Relaxed structures from a DFT study of the fcc Cu(111) / about 15 Å of melt-quenched TaN / fcc Cu(111) junction

They can include metastable forms and reference structures, such as a clean host or a free molecule. Learned potentials proposed many of the starting structures, and made any amorphous part.

One of the parted halves (Cu56), relaxed in r2SCAN with the first 28 atoms held:
56
Lattice="8.7588 0 0 2.1897 8.8496 0 0 0 47" pbc="T T F"
Cu 2.038 0.552 38.21
Cu 6.418 0.552 38.21
Cu 4.228 1.817 38.21
Cu 8.607 1.817 38.21
Cu 2.038 3.081 38.21
Cu 6.418 3.081 38.21
Cu 4.228 4.345 38.21
Cu 8.607 4.345 38.21
Cu 2.038 5.609 38.21
Cu 6.418 5.609 38.21
Cu 4.228 6.873 38.21
Cu 8.607 6.873 38.21
Cu 2.038 8.138 38.21
Cu 6.418 8.138 38.21
Cu 0.578 0.552 40.275
Cu 4.958 0.552 40.275
Cu 2.768 1.817 40.275
Cu 7.148 1.817 40.275
Cu 4.958 3.081 40.275
Cu 9.337 3.081 40.275
Cu 2.768 4.345 40.275
Cu 7.148 4.345 40.275
Cu 4.958 5.609 40.275
Cu 9.337 5.609 40.275
Cu 2.768 6.873 40.275
Cu 7.148 6.873 40.275
Cu 4.958 8.138 40.275
Cu 9.337 8.138 40.275
Cu 0.585 0.557 34.117
Cu 4.964 0.556 34.116
Cu 2.775 1.821 34.117
Cu 7.154 1.821 34.116
Cu 4.964 3.086 34.116
Cu 9.344 3.085 34.117
Cu 2.775 4.35 34.116
Cu 7.153 4.349 34.116
Cu 4.964 5.614 34.116
Cu 9.343 5.614 34.117
Cu 2.774 6.878 34.116
Cu 7.153 6.878 34.116
Cu 4.964 8.142 34.116
Cu 9.344 8.142 34.116
Cu 3.503 0.554 36.156
Cu 7.883 0.553 36.156
Cu 1.314 1.817 36.157
Cu 5.693 1.817 36.156
Cu 3.504 3.082 36.156
Cu 7.883 3.082 36.156
Cu 1.314 4.346 36.156
Cu 5.693 4.346 36.157
Cu 3.503 5.61 36.156
Cu 7.883 5.61 36.156
Cu 5.693 6.875 36.156
Cu 10.073 6.875 36.157
Cu 3.504 8.138 36.156
Cu 7.883 8.139 36.156

One of the parted halves (Cu70N48Ta48), relaxed in r2SCAN with the first 28 atoms held:
166
Lattice="8.7588 0 0 2.1897 8.8496 0 0 0 47" pbc="T T F"
Cu 2.289 1.057 38.065
Cu 6.669 1.057 38.065
Cu 4.479 2.321 38.065
Cu 8.858 2.321 38.065
Cu 2.289 3.585 38.065
Cu 6.669 3.585 38.065
Cu 4.479 4.85 38.065
Cu 8.858 4.85 38.065
Cu 2.289 6.114 38.065
Cu 6.669 6.114 38.065
Cu 4.479 7.378 38.065
Cu 8.858 7.378 38.065
Cu 2.289 8.642 38.065
Cu 6.669 8.642 38.065
Cu 0.829 1.057 40.13
Cu 5.209 1.057 40.13
Cu 3.019 2.321 40.13
Cu 7.399 2.321 40.13
Cu 5.209 3.585 40.13
Cu 9.588 3.585 40.13
Cu 3.019 4.85 40.13
Cu 7.399 4.85 40.13
Cu 5.209 6.114 40.13
Cu 9.588 6.114 40.13
Cu 3.019 7.378 40.13
Cu 7.399 7.378 40.13
Cu 5.209 8.642 40.13
Cu 9.588 8.642 40.13
N 3.653 2.647 16.524
N 8.536 6.756 16.467
N 6.232 4.377 16.9
N 5.676 7.662 17.032
N 8.817 0.911 17.098
N 9.16 3.874 17.052
Ta 10.146 5.715 17.105
Ta 1.77 2.37 17.187
Ta 3.662 7.886 17.212
Ta 4.372 0.945 17.263
Ta 7.341 2.794 17.349
Ta 9.302 8.589 17.302
N 3.392 5.849 17.385
Ta 6.953 6.133 17.422
Ta 4.357 4.052 18.03
N 2.438 0.766 18.328
N 10.169 7.099 18.541
N 7.678 8.585 18.574
N 2.452 3.433 18.716
Ta 5.67 8.014 19.232
Ta 0.398 0.59 19.275
N 7.469 3.132 19.315
Ta 9.364 4.054 19.324
N 7.985 5.737 19.28
N 5.215 5.834 19.306
Ta 6.027 1.605 19.59
Ta 3.13 6.578 19.687
N 4.772 3.362 20.039
Ta 3.104 1.956 20.135
Ta 8.739 7.621 20.067
Ta 6.505 4.643 20.307
N 0.95 2.156 20.709
N 1.902 4.998 20.717
N 10.699 8.06 20.787
N 6.587 7.58 21.092
Ta 3.926 4.521 21.551
N 6.609 1.891 21.804
Ta 4.635 8.258 21.849
Ta 8.428 0.95 21.935
N 3.606 6.49 21.899
Ta 5.173 0.481 22.002
N 3.364 1.433 22.123
N 5.88 4.806 22.244
Ta 10.248 6.457 22.226
Ta 1.351 3.498 22.272
N 8.685 5.02 22.487
N 8.712 7.802 22.478
Ta 7.155 6.44 22.813
N 1.218 0.298 23.156
N 3.264 3.822 23.283
N 8.644 2.589 23.434
N 5.439 7.531 23.575
Ta 6.707 2.103 23.874
Ta 3.635 1.911 24.1
Ta 3.233 7.239 24.134
Ta 5.324 4.437 24.25
N 5.312 0.647 24.364
Ta 8.433 4.387 24.524
Ta 9.179 8.144 24.511
N 9.971 6.108 24.625
N 6.881 5.793 24.798
Ta 0.767 1.388 24.894
Ta 2.351 4.289 25.145
N 3.974 5.688 25.08
Ta 6.365 7.95 25.254
N 2.779 0.665 25.658
N 2.343 8.287 25.709
N 7.814 2.189 25.907
N 4.184 3.285 25.865
N 8.251 7.659 26.385
Ta 6.167 2.951 26.751
Ta 9.942 6.325 26.771
Ta 7.062 5.656 26.875
N 5.381 6.976 27.042
Ta 9.049 3.367 27.099
Ta 4.109 5.182 27.071
Ta 3.034 2.162 27.197
Ta 3.892 8.429 27.175
Ta 6.468 0.074 28.004
N 8.741 5.372 28.141
N 5.153 1.7 28.204
N 2.799 6.329 28.152
N 5.808 4.641 28.304
N 8.424 0.403 28.47
N 7.133 7.889 28.907
N 9.196 3.174 29.106
N 2.829 2.397 29.241
Ta 5.509 6.635 29.246
Ta 2.043 4.519 29.295
N 4.288 8.352 29.268
Ta 4.625 3.403 29.523
Ta 7.495 4.095 29.507
Ta 2.2 7.634 29.602
Ta 3.907 0.641 29.667
Ta 1.092 1.402 29.68
Ta 8.42 6.624 29.784
Cu 6.64 1.067 31.505
Cu 4.399 4.96 31.602
Cu 2.228 6.098 31.744
Cu 6.52 3.553 31.802
Cu 8.867 4.858 31.824
Cu 6.645 6.072 31.75
Cu 4.441 7.437 31.752
Cu 4.493 2.207 31.902
Cu 8.776 2.398 31.894
Cu 2.331 3.562 31.854
Cu 2.303 8.795 31.944
Cu 2.309 1.069 32.033
Cu 6.696 8.53 31.976
Cu 8.972 7.498 32.06
Cu 7.351 2.328 33.905
Cu 5.172 3.611 33.9
Cu 9.606 3.595 33.936
Cu 7.395 4.827 33.879
Cu 3.029 4.87 33.885
Cu 5.2 6.118 33.853
Cu 3.003 7.385 33.882
Cu 5.226 1.027 33.955
Cu 0.824 1.105 34.022
Cu 3.041 2.338 33.998
Cu 9.608 6.097 33.972
Cu 7.418 7.325 33.986
Cu 5.205 8.617 33.993
Cu 9.603 8.709 34.021
Cu 3.751 1.051 36.021
Cu 8.122 1.08 36.038
Cu 1.57 2.332 36.035
Cu 5.932 2.328 35.992
Cu 3.756 3.602 36.012
Cu 8.13 3.582 35.986
Cu 1.575 4.846 36.005
Cu 5.944 4.853 35.972
Cu 3.753 6.115 35.972
Cu 8.136 6.087 36.016
Cu 5.938 7.356 36.008
Cu 10.322 7.378 36.011
Cu 3.742 8.632 36.011
Cu 8.121 8.63 36.029

One of the parted halves (Cu70), relaxed in r2SCAN with the first 28 atoms held:
70
Lattice="8.7588 0 0 2.1897 8.8496 0 0 0 47" pbc="T T F"
Cu 2.92 0 6.5
Cu 7.299 0 6.5
Cu 0.73 1.264 6.5
Cu 5.109 1.264 6.5
Cu 2.92 2.528 6.5
Cu 7.299 2.528 6.5
Cu 5.109 3.793 6.5
Cu 9.489 3.793 6.5
Cu 2.92 5.057 6.5
Cu 7.299 5.057 6.5
Cu 5.109 6.321 6.5
Cu 9.489 6.321 6.5
Cu 2.92 7.585 6.5
Cu 7.299 7.585 6.5
Cu 1.46 0 8.564
Cu 5.839 0 8.564
Cu 3.65 1.264 8.564
Cu 8.029 1.264 8.564
Cu 1.46 2.528 8.564
Cu 5.839 2.528 8.564
Cu 3.65 3.793 8.564
Cu 8.029 3.793 8.564
Cu 1.46 5.057 8.564
Cu 5.839 5.057 8.564
Cu 3.65 6.321 8.564
Cu 8.029 6.321 8.564
Cu 5.839 7.585 8.564
Cu 10.219 7.585 8.564
Cu 4.377 0.003 10.623
Cu 8.756 0.005 10.624
Cu 2.186 1.268 10.624
Cu 6.566 1.268 10.624
Cu 4.376 2.531 10.623
Cu 8.756 2.532 10.625
Cu 2.187 3.796 10.624
Cu 6.567 3.796 10.623
Cu 4.377 5.06 10.621
Cu 8.758 5.06 10.624
Cu 2.187 6.325 10.623
Cu 6.568 6.324 10.622
Cu 4.377 7.589 10.622
Cu 8.757 7.589 10.624
Cu 2.914 0.006 12.683
Cu 7.294 0.008 12.685
Cu 0.725 1.271 12.686
Cu 5.103 1.27 12.683
Cu 2.914 2.534 12.684
Cu 7.294 2.536 12.684
Cu 5.104 3.799 12.681
Cu 9.485 3.8 12.685
Cu 2.914 5.063 12.682
Cu 7.296 5.064 12.682
Cu 5.105 6.327 12.678
Cu 9.485 6.328 12.685
Cu 2.915 7.593 12.683
Cu 7.295 7.591 12.682
Cu 1.457 0.013 14.728
Cu 5.836 0.013 14.726
Cu 3.646 1.277 14.727
Cu 8.025 1.279 14.728
Cu 1.457 2.543 14.728
Cu 5.835 2.542 14.724
Cu 3.646 3.807 14.725
Cu 8.025 3.807 14.727
Cu 1.457 5.071 14.728
Cu 5.836 5.071 14.721
Cu 3.647 6.335 14.722
Cu 8.026 6.335 14.727
Cu 5.836 7.598 14.722
Cu 10.216 7.6 14.727

One of the parted halves (Cu70N48Ta48), relaxed in r2SCAN with the first 28 atoms held:
166
Lattice="8.7588 0 0 2.1897 8.8496 0 0 0 47" pbc="T T F"
Cu 1.961 0.434 38.068
Cu 6.341 0.434 38.068
Cu 4.151 1.698 38.068
Cu 8.53 1.698 38.068
Cu 1.961 2.962 38.068
Cu 6.341 2.962 38.068
Cu 4.151 4.227 38.068
Cu 8.53 4.227 38.068
Cu 1.961 5.491 38.068
Cu 6.341 5.491 38.068
Cu 4.151 6.755 38.068
Cu 8.53 6.755 38.068
Cu 6.341 8.019 38.068
Cu 10.72 8.019 38.068
Cu 0.501 0.434 40.132
Cu 4.881 0.434 40.132
Cu 2.691 1.698 40.132
Cu 7.071 1.698 40.132
Cu 4.881 2.962 40.132
Cu 9.26 2.962 40.132
Cu 2.691 4.227 40.132
Cu 7.071 4.227 40.132
Cu 4.881 5.491 40.132
Cu 9.26 5.491 40.132
Cu 2.691 6.755 40.132
Cu 7.071 6.755 40.132
Cu 4.881 8.019 40.132
Cu 9.26 8.019 40.132
N 5.499 2.899 16.397
N 8.486 2.586 16.73
Ta 5.742 4.813 16.822
N 10.204 5.92 16.764
N 7.55 6.233 16.921
Ta 3.282 6.629 17.037
Ta 6.245 7.9 16.959
N 5.71 0.269 17.195
N 3.813 4.615 17.273
Ta 0.964 1.222 17.455
Ta 8.901 4.475 17.475
Ta 3.879 2.606 17.627
Ta 9.294 7.653 17.6
Ta 6.797 1.947 17.691
N 5.225 6.542 18.048
N 1.836 3.004 18.088
N 2.62 8.134 18.214
N 3.064 0.6 18.277
N 6.863 4.156 18.384
Ta 2.646 4.776 19.069
Ta 7.07 6.192 19.076
Ta 4.9 0.364 19.33
N 9.402 5.054 19.297
Ta 4.317 7.62 19.536
N 8.616 7.67 19.518
N 4.005 3.001 19.616
Ta 8.276 0.251 19.82
N 6.595 1.557 19.832
Ta 2.141 1.964 20.017
Ta 6.447 3.612 20.394
N 3.672 5.715 20.517
N 1.419 0.307 21.054
Ta 9.142 4.134 21.118
N 7.324 5.388 21.134
Ta 8.201 7.23 21.473
Ta 3.708 3.554 21.674
Ta 2.717 7.212 21.733
Ta 5.381 5.809 21.779
N 9.977 8.765 21.929
Ta 6.256 1.337 21.992
N 7.731 2.83 21.956
Ta 5.541 8.592 21.964
N 9.794 6.03 22.1
N 4.185 1.653 22.16
N 1.719 2.974 22.191
Ta 0.577 1.326 23.085
N 3.555 5.136 23.126
N 7.793 8.473 23.21
Ta 7.332 4.114 23.603
Ta 1.514 4.658 23.69
N 2.257 0.566 23.929
Ta 9.721 7.649 23.874
N 5.838 5.512 23.95
Ta 4.231 7.061 23.984
Ta 4.259 1.379 24.19
N 6.005 2.562 24.181
N 9.11 2.996 24.457
N 8.63 5.718 24.52
Ta 7.043 7.088 24.501
N 8.025 0.62 24.613
Ta 4.419 4.151 24.891
N 3.133 7.682 25.523
N 6.614 8.759 25.548
N 2.31 4.859 25.621
Ta 7.531 2.332 25.747
N 3.43 2.238 25.933
Ta 2.487 0.15 26.202
Ta 1.589 3.188 26.579
Ta 9.143 5.908 26.563
Ta 10.412 8.54 26.666
N 0.752 1.306 26.77
Ta 3.507 6.146 26.778
N 8.409 3.897 27.009
N 6.521 0.893 27.101
N 4.509 4.322 27.072
N 5.406 6.962 27.064
Ta 7.295 7.969 27.281
Ta 4.99 2.302 27.377
Ta 6.575 4.822 27.398
N 3.242 0.451 28.244
N 9.081 7.421 28.218
N 2.207 2.95 28.524
Ta 1.131 0.967 28.834
Ta 9.23 3.931 29.12
Ta 3.878 4.569 29.093
Ta 5.093 7.346 29.115
Ta 7.048 0.459 29.259
Ta 2.097 6.826 29.286
N 5.476 1.616 29.37
N 8.203 2.112 29.429
N 5.821 5.349 29.377
Ta 7.728 6.318 29.614
Ta 3.61 1.954 29.823
Ta 6.48 3.365 29.856
N 3.412 8.145 30.096
N 9.524 5.586 30.262
Cu 2.049 0.441 31.592
Cu 8.45 1.852 31.56
Cu 6.444 7.966 31.559
Cu 4.095 6.666 31.7
Cu 10.73 8.162 31.734
Cu 1.932 2.868 31.836
Cu 4.148 4.035 31.772
Cu 8.425 4.334 31.821
Cu 2.043 5.333 31.753
Cu 6.366 0.463 31.937
Cu 6.278 5.505 31.863
Cu 8.671 6.87 31.964
Cu 4.161 1.576 32.233
Cu 6.284 2.951 32.262
Cu 4.915 8.029 33.748
Cu 0.523 0.465 33.794
Cu 9.206 2.98 33.843
Cu 2.695 6.762 33.809
Cu 2.672 4.202 33.905
Cu 4.845 5.491 33.867
Cu 9.3 5.492 33.94
Cu 7.1 6.769 33.888
Cu 2.622 1.684 34.014
Cu 7.117 1.658 34.042
Cu 7.077 4.302 34.032
Cu 9.334 8.02 33.988
Cu 4.938 0.37 34.061
Cu 4.831 2.973 34.124
Cu 5.613 6.764 35.943
Cu 3.432 8.014 35.917
Cu 3.408 0.415 36.01
Cu 7.826 0.41 36.029
Cu 1.19 1.692 35.993
Cu 3.379 2.954 36.049
Cu 7.798 2.971 36.022
Cu 1.221 4.21 35.985
Cu 5.606 4.261 36.039
Cu 3.419 5.491 35.967
Cu 7.819 5.509 36.025
Cu 10.028 6.739 36.009
Cu 7.825 7.989 36.036
Cu 5.616 1.688 36.061
